Relaxed structures: amorphous Ge18P7Te75

A learned potential made each cell by melting and quenching, and DFT then relaxed it at 0 K.

A cell of the glass, with its volume free (Ge18P6Te74), relaxed in r2SCAN+rVV10:
98
Lattice="14.8761 0 0 0 14.8761 0 0 0 14.8761" pbc="T T T"
Te 5.509 12.02 0.348
Te 6.717 1.848 0.366
Te 0.304 7.281 0.36
Te 14.031 14.568 0.64
Te 7.648 7.606 0.732
Te 11.076 1.943 0.857
Ge 3.148 2.465 0.883
Te 11.131 8.868 0.933
Te 9.249 14.179 0.95
Te 0.641 3.18 1.317
Ge 9.903 4.21 1.446
Te 0.168 11.073 1.541
Te 8.091 11.676 1.713
Te 2.565 7.601 1.901
Ge 13.633 8.814 1.862
Te 3.845 13.298 2.169
Te 12.207 5.192 2.301
Te 5.438 9.681 2.796
Ge 13.982 13.165 2.908
Ge 7.947 6.941 3.219
Te 3.871 1.841 3.338
Te 8.265 0.324 3.472
Te 8.321 4.399 3.531
Te 12.073 1.874 3.673
Te 4.457 4.506 3.818
Te 11.602 12.336 3.763
Te 1.969 5.781 3.958
Ge 6.97 12.772 4.024
Te 9.975 8.478 4.075
Ge 4.22 11.58 4.328
Ge 11.778 6.62 4.401
Te 14.025 8.005 4.364
Ge 10.662 14.693 4.414
Te 1.854 10.074 4.503
Te 5.972 7.744 4.763
Te 0.698 14.057 4.823
Te 8.749 11.75 5.82
Te 0.337 3.428 6.033
Ge 0.761 11.766 6.152
Te 5.222 14.093 6.412
Te 12.494 2.037 6.734
Te 11.138 5.433 6.693
Te 8.303 2.231 6.84
Te 4.141 9.909 6.792
Te 13.255 10.848 6.781
Te 10.324 0.043 7.016
Te 2.404 6.727 7.142
Te 6.989 5.01 7.161
Te 9.61 7.773 7.293
Te 14.549 5.859 7.484
Te 4.42 3.495 7.57
Ge 6.951 12.526 7.578
Te 1.968 1.902 7.725
Ge 6.116 1.092 8.3
Te 2.32 11.783 8.314
Te 13.967 0.146 8.522
Te 6.181 10.263 8.643
P 14.301 10.122 8.917
P 11.993 12.669 9.045
Te 3.93 7.19 9.447
Te 12.948 8.068 9.41
Ge 7.863 4.844 9.61
Te 10.103 11.066 9.581
Te 7.746 14.048 9.59
Te 9.412 2.725 9.734
Ge 4.315 4.678 9.978
Te 9.243 7.057 10.001
Te 3.496 0.151 10.075
Te 14.335 3.733 10.172
Te 0.497 13.134 10.342
P 13.394 11.547 10.369
Te 11.875 14.777 10.477
Te 12.035 4.91 11.027
P 2.561 3.601 11.093
Te 0.18 7.157 11.133
P 6.263 2.302 11.226
Te 5.368 13.289 11.212
P 6.246 4.507 11.324
Te 3.454 9.887 11.724
Ge 4.033 1.959 11.965
Te 6.812 8.157 12.008
Te 14.518 1.781 12.185
Te 0.711 9.654 12.159
Ge 10.212 10.949 12.191
Te 9.74 2.703 12.625
Te 7.633 10.757 12.697
Ge 7.593 1.033 12.808
Te 2.217 5.239 12.941
Te 10.605 13.397 13.035
Te 11.828 9.016 13.068
Te 3.151 12.317 13.127
Ge 0.055 3.825 13.727
Te 12.772 5.365 13.731
Te 4.657 8.209 13.761
Te 2.94 0.562 13.963
Te 8.851 5.321 14.17
Te 13.081 12.184 14.44
Te 5.038 3.967 14.721

A cell of the glass, with its volume free (Ge18P8Te76), relaxed in r2SCAN+rVV10:
102
Lattice="15.2099 0 0 0 15.2099 0 0 0 15.2099" pbc="T T T"
Te 6.513 7.977 0.038
Te 10.497 10.097 0.216
P 9.798 15.125 0.349
P 7.642 0.589 0.496
Te 7.533 12.15 0.538
Ge 2.661 8.231 0.637
Te 3.158 11.797 0.621
Te 14.658 14.863 0.649
Te 11.827 5.658 1.109
Te 3.484 0.806 1.247
Te 3.179 5.713 1.156
Te 0.105 8.34 1.551
Te 14.8 11.058 1.583
Te 15.196 3.411 1.843
Ge 5.637 6.325 1.905
P 6.974 14.169 1.92
Te 6.912 4.084 2.069
Te 9.389 8.438 2.108
Te 4.296 9.667 2.067
Ge 1.04 0.984 2.254
Te 12.063 2.041 2.356
Ge 9.27 14.378 2.513
Te 10.809 12.482 3.321
Te 9.405 1.672 3.358
Te 11.693 8.344 3.73
Te 6.848 11.289 4.136
Te 14.673 4.683 4.219
Te 6.021 7.403 4.248
Te 13.666 13.938 4.177
Te 14.32 11.267 4.441
Te 0.787 0.245 4.714
Te 12.057 3.725 4.739
Te 2.614 11.639 4.691
Te 3.996 3.678 4.814
Te 10.015 6.564 5.098
Te 7.184 0.312 5.253
Te 9.395 10.754 5.387
Te 4.52 14.889 5.459
Te 1.889 7.281 5.594
Ge 4.927 12.337 5.623
Ge 4.248 6.128 5.661
Te 8.155 4.178 6.084
Ge 2.706 9.628 6.365
Te 11.366 0.675 6.509
Te 8.398 8.298 6.762
Te 13.723 7.927 6.999
Te 2.766 2.68 7.077
P 4.939 9.542 7.137
Te 12.127 10.21 7.293
Te 15.052 3.958 7.5
Te 12.493 5.281 7.522
Te 7.404 1.712 7.709
Te 8.433 12.857 7.677
P 5.063 11.58 7.877
Ge 5.127 6.041 7.992
Te 11.25 13.542 8.114
Te 14.134 14.89 8.155
Ge 7.47 5.279 8.325
Te 1.243 10.623 8.265
Te 11.088 2.611 8.616
Te 2.828 14.361 8.571
P 3.242 11.94 9.109
Te 9.338 6.895 9.2
Ge 8.28 10.512 9.226
Te 3.665 4.3 9.316
Te 4.683 8.279 9.264
Te 7.143 14.622 9.523
Ge 13.252 1.559 9.804
Te 10.968 10.477 9.826
Te 1.005 6.87 10.035
Te 15.127 3.307 10.201
Te 7.235 3.557 10.281
Te 0.654 14.271 10.345
Te 10.054 14.965 10.853
Te 14.019 8.212 11.023
Te 9.875 4.511 11.098
Te 14.918 10.909 11.261
Te 7.75 11.526 11.746
Te 12.609 0.342 12.018
Te 4.49 5.734 12.074
Ge 5.857 14.038 12.135
Te 5.272 10.217 12.331
Te 4.401 1.423 12.367
Te 12.596 5.107 12.413
Ge 2.128 6.757 12.386
Te 8.784 1.499 12.616
Te 2.159 13.238 13.115
Te 10.303 8.467 13.176
Te 2.314 9.21 13.37
P 7.579 14.809 13.692
Te 8.223 6.192 13.838
Te 13.68 11.001 13.762
Ge 4.727 12.384 13.779
Ge 2.633 0.43 13.986
Te 0.255 1.555 13.992
Ge 4.025 3.789 13.979
Ge 14.51 8.271 13.959
Te 0.575 5.584 14.059
Ge 12.29 7.047 14.143
P 9.173 13.395 14.259
Te 6.755 3.79 14.519
Te 11.983 3.37 14.735

A cell of the glass, with its volume free (Ge18P6Te74), relaxed in r2SCAN+rVV10:
98
Lattice="14.9402 0 0 0 14.9402 0 0 0 14.9402" pbc="T T T"
Te 12.927 3.558 0.008
Te 12.093 9.753 0.041
Te 1.775 10.499 0.087
Te 9.905 12.969 0.141
Te 7.821 8.672 0.304
Te 5.311 9.986 0.551
Te 5.128 2.53 0.774
Te 0.733 0.546 0.934
Te 7.006 13.617 1.166
Te 6.924 4.463 1.64
Te 1.826 4.81 1.6
Ge 9.755 1.772 1.913
Te 11.9 0.238 2.03
Te 4.243 13.197 2.125
Te 10.171 4.233 2.691
Te 14.171 8.305 2.846
Te 1.145 2.379 2.922
Te 12.92 3.661 2.881
Te 7.972 7.785 2.943
Te 10.904 7.887 3.045
Te 13.972 12.28 2.972
Te 3.237 8.469 3.179
Te 9.558 11.69 3.472
Te 8.313 0.571 3.844
Te 4.553 5.962 3.92
Ge 10.539 14.077 4.006
Te 6.137 11.165 4.21
Ge 13.476 10.212 4.443
Ge 11.01 9.919 4.734
Te 14.163 5.933 4.759
Te 5.34 2.905 4.853
Te 3.727 14.438 4.853
Te 14.446 14.163 5.025
Ge 3.891 10.137 5.08
Ge 7.461 4.626 5.157
Te 2.155 12.094 5.514
Te 10.524 6.319 5.861
P 6.553 12.975 5.932
Te 13.21 3.552 6.23
Te 11.862 14.27 6.26
Te 9.235 2.888 6.533
Ge 4.303 6.286 6.504
Te 0.866 7.471 6.535
Te 14.88 10.151 6.678
Ge 10.083 8.753 6.764
Te 2.345 4.5 6.857
P 8.441 12.177 6.883
Te 0.206 1.763 7.003
Te 4.122 8.754 7.342
P 5.409 11.954 7.541
Te 3.313 0.351 7.629
Ge 4.862 2.853 7.563
Te 6.495 5.464 7.586
Te 7.52 8.865 7.551
Te 9.15 14.376 7.821
Ge 7.354 1.528 8.018
Te 9.864 4.934 8.362
P 7.32 11.233 8.548
Te 11.903 9.002 8.623
Te 14.117 6.277 9.244
Te 5.101 13.806 9.218
Ge 1.384 4.761 9.332
Te 10.437 11.172 9.456
Te 14.868 13.611 9.649
Te 0.627 2.299 9.846
Te 2.033 10.329 9.839
Te 11.412 2.987 10.121
Te 3.627 5.82 10.284
Te 12.204 13.718 10.407
Te 8.15 2.37 10.485
Te 6.825 6.343 11.062
Te 5.476 1.799 11.325
P 0.097 9.9 11.315
Te 12.766 5.163 11.442
Te 8.629 13.598 11.442
Te 4.248 9.967 11.581
Te 10.149 7.866 11.832
Te 7.514 8.992 11.873
P 0.927 7.972 11.95
Te 1.344 13.749 12.059
Te 12.291 0.974 12.241
Te 11.485 10.594 12.317
Te 1.503 3.208 12.747
Ge 3.51 4.899 12.708
Ge 0.41 11.517 13.077
Ge 8.822 11.465 13.077
Ge 5.458 3.508 13.296
Ge 2.658 8.772 13.307
Ge 9.959 14.913 13.268
Te 7.355 5.304 13.674
Te 14.269 7.191 13.734
Te 5.972 12.212 13.889
Te 13.182 12.368 14.257
Te 8.924 2.076 14.385
Te 10.559 7.091 14.404
Ge 0.215 4.756 14.472
Te 3.64 6.759 14.602
Te 3.185 14.692 14.879

A cell of the glass, with its volume free (Ge18P8Te76), relaxed in r2SCAN+rVV10:
102
Lattice="15.1918 0 0 0 15.1918 0 0 0 15.1918" pbc="T T T"
Te 7.034 3.932 0.394
Ge 13.432 1.372 0.524
Te 2.923 5.866 0.555
Te 7.702 15.151 0.557
Ge 11.888 7.133 0.775
Te 10.219 12.42 0.848
P 12.466 9.435 1.025
Te 4.559 2.896 1.116
Ge 1.38 14.562 1.365
Te 9.489 6.437 1.48
P 10.355 10.057 1.606
Te 4.086 10.614 1.858
Te 13.622 5.41 1.988
Te 1.469 1.885 2.16
Te 6.62 9.566 2.234
Te 5.594 0.567 2.346
Te 9.89 2.613 2.363
Te 1.581 8.368 3.074
Te 1.375 12.711 3.15
Te 13.574 1.157 3.152
Te 5.628 6.449 3.303
Te 13.333 12.098 3.426
Ge 11.632 4.292 3.525
Te 7.225 12.162 3.624
Te 10.885 0.396 3.705
Te 4.455 12.634 3.791
Te 10.764 10.705 4.017
Ge 15.006 6.742 4.073
Te 9.981 6.179 4.188
Te 4.801 3.986 4.464
Te 12.879 8.099 4.739
Te 7.669 14.659 5.242
Ge 14.083 10.305 5.309
Te 1.481 10.079 5.401
Ge 0.913 14.833 5.437
Te 3.407 0.908 5.596
Ge 6.336 7.464 5.61
Te 8.664 8.709 5.748
Te 13.203 13.834 5.719
Te 12.812 3.568 5.752
Te 0.902 5.032 5.815
Te 4.833 9.531 6.126
P 2.964 6.413 6.342
Ge 7.183 10.865 6.273
Te 7.691 4.097 6.639
Te 9.347 12.97 6.692
P 4.361 4.752 6.809
Te 11.661 5.685 7.189
Te 12.629 11.395 7.28
Te 1.295 12.804 7.304
Te 0.017 1.585 7.367
P 6.155 5.903 7.399
Te 4.032 12.596 7.796
Ge 4.09 0.046 7.936
Te 10.528 1.026 8.042
Ge 9.515 4.764 8.433
Te 13.142 0.133 8.551
Te 6.397 1.052 8.62
Ge 2.438 6.772 8.623
Te 0.182 8.077 8.658
Te 11.175 9.231 8.714
Te 6.962 10.969 8.94
P 8.431 12.984 9.071
Te 2.24 0.538 9.861
Te 1.746 4.578 9.864
Te 9.092 6.89 9.952
Te 9.953 2.79 10.125
Te 4.327 7.808 10.128
Te 10.54 12.211 10.228
Te 12.889 4.786 10.375
Ge 15.02 6.333 10.556
P 12.681 8.825 10.677
Te 13.905 11.02 10.999
Te 6.269 14.874 11.042
Te 6.223 3.959 11.155
Te 3.274 12.073 11.234
Te 4.087 1.205 11.819
Te 14.296 2.86 11.901
Ge 4.738 5.983 11.995
Te 8.486 5.259 12.129
Te 12.271 0.895 12.232
Te 9.874 13.994 12.264
Te 5.117 10.481 12.552
Te 0.04 14.204 12.561
Ge 11.391 8.889 12.698
Te 8.867 9.58 12.848
Te 0.476 7.325 12.949
Te 2.626 4.831 13.131
Ge 14.595 9.731 13.188
Ge 2.024 12.714 13.393
Te 11.707 6.404 13.482
Te 7.254 1.895 13.735
Te 6.141 7.283 13.787
Ge 8.925 12.021 13.783
Te 6.361 12.586 14.105
P 12.537 10.275 14.203
Te 3.703 8.408 14.547
Te 11.106 1.871 14.66
Te 0.268 2.766 14.795
Te 1.042 10.808 14.921
Te 3.383 14.277 14.965
Te 14.234 14.028 15.166

A cell of the glass, with its volume free (Ge18P6Te74), relaxed in r2SCAN+rVV10:
98
Lattice="15.1329 0 0 0 15.1329 0 0 0 15.1329" pbc="T T T"
Te 10.926 9.396 0.031
Te 5.075 12.908 0.135
Te 9.141 14.23 0.14
Te 13.73 2.113 0.205
Te 0.434 8.188 0.171
Te 4.711 8.65 0.187
Te 0.195 13.604 0.239
Te 4.308 0.396 0.491
Te 8.056 6.344 0.543
Ge 12.871 14.692 0.818
Te 7.166 10.235 1.43
Te 3.131 3.789 1.46
Te 11.916 5.799 1.788
Te 14.621 11.371 1.897
Te 0.523 6.003 2.269
Ge 6.504 13.055 2.413
Ge 10.338 2.811 2.519
Te 3.259 8.737 2.513
Ge 11.054 9.581 2.832
Te 10.791 12.338 2.787
Te 2.373 11.359 3.011
Te 13.509 7.662 3.13
Te 1.787 2.099 3.303
Te 9.121 5.019 3.283
Te 8.662 1.006 3.363
Te 4.49 5.222 3.418
Te 6.786 3.254 3.629
Te 5.116 0.183 3.676
Te 8.617 8.852 3.697
Te 12.549 2.349 3.83
Te 13.353 13.118 3.87
Te 5.105 11.381 4.176
Te 1.187 14.169 4.398
Te 0.509 4.283 4.644
P 11.922 0.214 5.02
Te 8.915 12.808 5.142
Ge 4.881 13.576 5.543
Ge 3.005 4.694 5.661
Te 0.105 10.293 5.798
Ge 9.607 0.471 5.911
Te 3.37 7.455 6.029
Te 11.782 9.941 5.964
Te 10.04 7.83 6.117
P 2.485 10.029 6.433
Te 2.893 2.08 6.652
Te 2.55 13.714 6.775
Te 13.53 0.304 6.914
Te 6.549 1.544 7.087
Te 6.201 4.421 7.216
Te 10.735 12.137 7.219
Te 6.839 13.478 7.283
Te 10.368 3.083 7.507
Te 15.028 6.491 7.618
Te 5.851 9.861 7.613
Te 12.217 6.495 8.023
Ge 15.121 9.072 8.097
P 2.174 9.803 8.616
Ge 12.323 1.767 8.729
Ge 3.269 7.698 8.655
Ge 8.472 1.796 8.816
Te 3.227 2.171 9.357
Te 14.47 3.127 9.36
Te 5.745 7.654 9.426
Te 13.697 12.03 9.365
Te 9.319 14.562 9.512
Ge 5.364 3.732 9.579
P 13.528 9.583 9.792
Te 4.683 13.539 9.766
Te 2.035 5.758 9.871
Ge 5.648 11.137 9.895
Te 8.176 10.716 10.332
Te 11.78 6.786 10.762
Te 0.77 14.686 10.79
Te 11.505 0.474 10.912
Te 7.552 3.09 10.875
Te 4.454 5.422 11.379
Te 0.225 8.962 11.471
Te 11.157 4.22 11.593
Ge 13.69 3.596 11.807
Te 4.31 10.094 11.862
Te 2.92 12.583 11.906
Ge 13.885 13.117 11.864
Te 8.377 11.978 12.747
P 13.772 1.517 12.921
P 0.679 0.724 13.018
Te 4.8 1.233 13.028
Te 2.283 2.659 12.978
Te 7.577 7.745 13.136
Te 0.299 11.289 13.247
Te 7.976 0.739 13.339
Te 15.034 5.204 13.297
Ge 13.705 7.535 13.262
Te 2.584 7.419 13.761
Te 11.543 13.75 13.794
Ge 8.475 9.886 14.308
Te 7.867 3.44 14.622
Ge 10.589 6.674 14.674
Te 10.633 3.074 15.025

A cell of the glass, with its volume free (Ge18P8Te76), relaxed in r2SCAN+rVV10:
102
Lattice="15.1771 0 0 0 15.1771 0 0 0 15.1771" pbc="T T T"
Te 2.085 3.006 0.048
Te 10.239 6.188 0.184
Te 14.562 5.828 0.36
Te 2.682 12.274 0.471
Te 14.468 10.2 0.889
Te 5.742 5.733 0.995
Te 1.939 9.321 1.212
Te 0.424 13.584 1.28
Te 5.185 8.433 1.675
Te 11.615 13.547 1.76
Ge 13.837 7.898 1.883
Te 8.836 13.24 1.893
Te 8.225 10.568 2.183
Te 11.231 7.743 2.3
Te 7.926 5.822 2.669
Te 7.183 1.474 2.786
Te 9.819 2.349 2.779
Te 12.86 4.526 2.878
Te 3.29 1.46 2.985
Te 3.864 11.214 3.333
Te 15.175 2.939 3.434
Te 5.856 13.114 3.542
Te 11.579 0.372 3.736
Te 2.56 5.656 3.822
Ge 4.462 7.481 4
Te 0.388 14.218 4.035
Te 0.262 7.908 4.061
Te 11.612 10.472 4.131
Te 4.562 3.661 4.303
Te 4.151 14.819 5.016
Te 6.476 6.147 5.073
Te 0.897 11.816 5.305
Ge 12.421 5.233 5.367
P 12.558 12.39 5.506
Te 3.96 9.494 5.578
Te 6.848 1.198 5.659
Te 10.204 6.614 5.728
Te 8.924 3.208 5.83
Ge 14.806 2.597 6.04
Te 7.777 9.739 6.186
Te 9.104 13.881 6.159
Te 14.212 6.855 6.363
Ge 10.402 9.929 6.437
Te 12.266 2.889 6.501
P 14.044 11.281 6.719
P 10.86 12.222 6.919
Te 14.674 0.172 7.024
Te 3.19 2.189 7.071
Ge 7.517 12.08 7.328
Te 4.944 12.451 7.286
Te 1.281 4.198 7.369
Te 3.355 6.882 7.962
Ge 10.043 5.977 8.314
P 13.966 12.773 8.348
Te 5.645 5.025 8.376
Te 11.888 9.37 8.548
Te 8.511 3.786 8.579
Te 1.37 9.587 8.606
Te 2.1 15.141 8.598
Te 10.82 0.078 9.002
P 12.29 5.445 8.97
Te 6.722 0.681 9.087
Ge 11.718 12.131 9.189
Ge 4.582 14.232 9.184
Te 9.011 7.856 9.763
Te 8.257 11.807 9.82
Te 4.926 8.788 9.885
Te 0.379 11.766 10.044
P 12.203 3.562 10.083
Ge 6.635 6.748 10.064
Ge 8.6 14.396 10.205
Ge 2.442 7.679 10.417
P 13.5 6.544 10.484
Te 12.887 0.221 10.905
Te 0.671 3.285 10.978
Te 4.247 12.535 11.196
P 13.712 4.516 11.41
Te 13.601 9.991 11.443
Te 3.8 1.737 11.584
Te 10.335 3.559 11.894
Te 3.74 5.232 12.088
Te 6.456 5.476 12.328
Te 11.687 11.798 12.278
Te 7.897 0.473 12.392
Te 12.075 7.421 12.396
Ge 3.266 14.52 12.529
Ge 11.608 1.404 12.835
Te 0.654 14.575 12.846
Te 5.858 9.573 12.862
Ge 0.535 2 13.323
Te 0.326 7.244 13.31
Te 7.294 11.881 13.45
Ge 12.366 5.016 13.752
Te 8.151 7.961 13.873
Te 2.991 7.253 14.079
Ge 4.269 2.003 14.193
Te 9.943 15.061 14.176
Te 13.407 2.065 14.655
Ge 8.843 10.283 14.834
Te 4.505 14.606 14.849
Te 6.584 2.783 14.885
Te 11.41 10.753 14.895
